Relaxed structures from a DFT study of a free-standing (10-10) film of 6 cation layers cut from wurtzite (P63mc) GaN; 2×1 cell, with 2 HCl taken up on each face per 33 Å² cell

They can include metastable forms, forms that only their symmetry keeps from distorting, and reference structures, such as a clean host or a free molecule. Many lattices were held, and may come from another functional. Learned potentials proposed many of the starting structures, and made any amorphous part.

A film (4 Cl, 24 Ga, 4 H and 24 N atoms), relaxed in r2SCAN+rVV10:
56
Lattice="6.3693 0 0 0 5.1883 0 0 0 32.8" pbc="T T F"
Cl 0.021 4.477 6.983
Cl 3.206 4.472 6.984
H 0.021 2.262 8.146
H 3.206 2.261 8.146
Ga 0.021 5.151 9.031
Ga 3.205 5.151 9.032
N 0.02 1.909 9.11
N 3.205 1.909 9.11
Ga 1.613 2.603 9.973
Ga 4.797 2.603 9.973
N 1.613 4.539 9.976
N 4.798 4.539 9.976
N 1.612 1.952 11.805
N 4.797 1.952 11.805
Ga 1.612 5.187 11.808
Ga 4.797 5.187 11.808
Ga 0.02 2.594 12.726
Ga 3.204 2.594 12.726
N 0.02 4.548 12.728
N 3.205 4.548 12.728
Ga 0.019 0.001 14.564
Ga 3.204 0.001 14.564
N 0.019 1.955 14.563
N 3.204 1.955 14.563
Ga 1.611 2.596 15.481
Ga 4.796 2.596 15.481
N 1.612 4.549 15.482
N 4.796 4.549 15.482
Ga 1.61 0.003 17.319
Ga 4.795 0.003 17.319
N 1.61 1.956 17.318
N 4.795 1.956 17.318
Ga 0.018 2.597 18.236
Ga 3.202 2.597 18.236
N 0.018 4.55 18.237
N 3.203 4.55 18.237
Ga 0.016 0.003 20.074
Ga 3.2 0.003 20.074
N 0.016 1.956 20.072
N 3.201 1.956 20.072
Ga 1.608 2.596 20.992
Ga 4.793 2.596 20.992
N 1.608 4.55 20.995
N 4.793 4.55 20.995
Ga 1.607 0.014 22.827
Ga 4.792 0.014 22.827
N 1.608 1.95 22.824
N 4.793 1.95 22.824
N 0.015 4.508 23.691
N 3.2 4.508 23.69
Ga 0.016 2.562 23.769
Ga 3.2 2.562 23.769
H 0.016 4.861 24.654
H 3.201 4.86 24.654
Cl 0.022 1.887 25.817
Cl 3.207 1.884 25.816
